Relaxed point defects in ReGe2 (C2/m)

Each is one defect in a periodic cell, named by the atoms that it adds and removes. Nearby atoms may have rearranged, and its site needn't be the most stable one. Unless it was free, the lattice is the bulk crystal's, which may come from another functional.

Ga in place of one Re atom (GaGe48Re23), relaxed in r2SCAN:
72
Lattice="0 9.6277 0 -8.1673 -4.8138 6.4899 18.0919 19.2553 0.3599" pbc="T T T"
Ge 3.198 6.399 0.791
Ge 3.291 9.628 0.773
Ge 3.198 12.856 0.791
Ge 7.736 11.238 0.907
Ge 7.732 14.441 0.914
Ge 7.736 17.645 0.907
Ge 12.252 16.041 0.979
Ge 12.261 19.255 0.979
Ge 16.74 20.98 1.007
Ge 12.252 22.469 0.979
Ge 16.74 27.158 1.007
Ge 16.751 24.069 1.064
Re 0.663 3.256 1.3
Re 0.663 6.371 1.3
Ga 0.75 9.628 1.28
Re 5.198 8.011 1.373
Re 5.198 11.244 1.373
Re 5.19 14.441 1.37
Re 9.719 19.255 1.448
Re 9.708 12.846 1.471
Re 9.708 16.037 1.471
Re 14.234 17.638 1.549
Re 14.234 20.873 1.549
Re 14.229 24.069 1.55
Ge -3.025 0 2.962
Ge -3.055 3.21 3.008
Ge -3.055 6.417 3.008
Ge 1.499 4.814 3.142
Ge 1.472 7.876 3.168
Ge 6.033 9.628 3.165
Ge 1.472 11.38 3.168
Ge 6.026 12.854 3.187
Ge 6.026 16.029 3.187
Ge 10.545 17.653 3.244
Ge 10.545 20.857 3.244
Ge 10.567 14.441 3.262
Ge -0.666 3.235 3.599
Ge -0.666 6.392 3.599
Ge 3.928 8.04 3.664
Ge -0.651 9.628 3.69
Ge 3.928 11.215 3.664
Ge 3.919 14.441 3.668
Ge 8.423 19.255 3.731
Ge 8.443 12.851 3.787
Ge 8.443 16.032 3.787
Ge 12.951 17.665 3.841
Ge 12.951 20.845 3.841
Ge 12.96 24.069 3.851
Re -4.29 0 5.271
Re -4.327 3.199 5.303
Re -4.327 6.428 5.303
Re 0.189 4.814 5.413
Re 0.212 8.018 5.393
Re 0.212 11.238 5.393
Re 4.732 9.628 5.475
Re 4.735 12.843 5.479
Re 4.735 16.04 5.479
Re 9.258 17.688 5.535
Re 9.258 20.822 5.535
Ge -6.86 -3.104 5.647
Ge -6.86 3.104 5.647
Re 9.338 14.441 5.681
Ge -6.833 0 5.772
Ge -2.334 1.603 5.873
Ge -2.352 4.814 5.863
Ge -2.334 8.024 5.873
Ge 2.189 6.422 5.965
Ge 2.193 9.628 5.974
Ge 6.712 11.227 6.031
Ge 2.189 12.833 5.965
Ge 6.712 17.656 6.031
Ge 6.741 14.441 6.093

Ga in place of one Ge atom (GaGe47Re24), relaxed in r2SCAN:
72
Lattice="0 9.6277 0 -8.1673 -4.8138 6.4899 18.0919 19.2553 0.3599" pbc="T T T"
Ge 3.217 6.439 0.81
Ge 3.217 12.817 0.81
Ga 3.184 9.628 0.874
Ge 7.74 11.232 0.898
Ge 7.738 14.441 0.898
Ge 7.74 17.651 0.898
Ge 12.261 16.045 0.986
Ge 12.259 19.255 0.988
Ge 12.261 22.466 0.986
Ge 16.766 20.863 1.062
Ge 16.778 24.069 1.072
Ge 16.766 27.275 1.062
Re 0.661 3.208 1.274
Re 0.661 6.42 1.274
Re 0.606 9.628 1.288
Re 5.21 8.01 1.368
Re 5.21 11.246 1.368
Re 5.19 14.441 1.365
Re 9.717 12.838 1.452
Re 9.717 16.045 1.452
Re 14.231 17.649 1.548
Re 9.717 19.255 1.453
Re 14.231 20.862 1.548
Re 14.236 24.069 1.545
Ge -3.039 0 3
Ge -3.03 3.209 2.998
Ge -3.03 6.419 2.998
Ge 1.492 4.814 3.082
Ge 1.493 8.036 3.072
Ge 1.493 11.219 3.072
Ge 6.022 9.628 3.163
Ge 6.022 12.841 3.179
Ge 6.022 16.042 3.179
Ge 10.546 14.441 3.263
Ge 10.54 17.65 3.265
Ge 10.54 20.86 3.265
Ge -0.611 3.21 3.584
Ge -0.611 6.418 3.584
Ge -0.625 9.628 3.592
Ge 3.917 8.024 3.662
Ge 3.917 11.231 3.662
Ge 3.908 14.441 3.671
Ge 8.436 12.838 3.759
Ge 8.436 16.045 3.759
Ge 8.433 19.255 3.762
Ge 12.955 17.648 3.858
Ge 12.955 20.862 3.858
Ge 12.963 24.069 3.864
Re -4.315 0 5.312
Re -4.307 3.203 5.304
Re -4.307 6.425 5.304
Re 0.212 4.814 5.393
Re 0.215 8.024 5.392
Re 0.215 11.231 5.392
Re 4.735 9.628 5.478
Re 4.735 12.837 5.482
Re 4.735 16.046 5.482
Re 9.258 14.441 5.565
Re 9.259 17.65 5.573
Re 9.259 20.86 5.573
Ge -6.851 -3.225 5.785
Ge -6.858 0 5.774
Ge -6.851 3.225 5.785
Ge -2.331 1.596 5.861
Ge -2.351 4.814 5.878
Ge 2.191 6.418 5.948
Ge -2.331 8.032 5.861
Ge 2.191 9.628 5.946
Ge 2.191 12.838 5.948
Ge 6.711 11.232 6.039
Ge 6.71 14.441 6.045
Ge 6.711 17.651 6.039
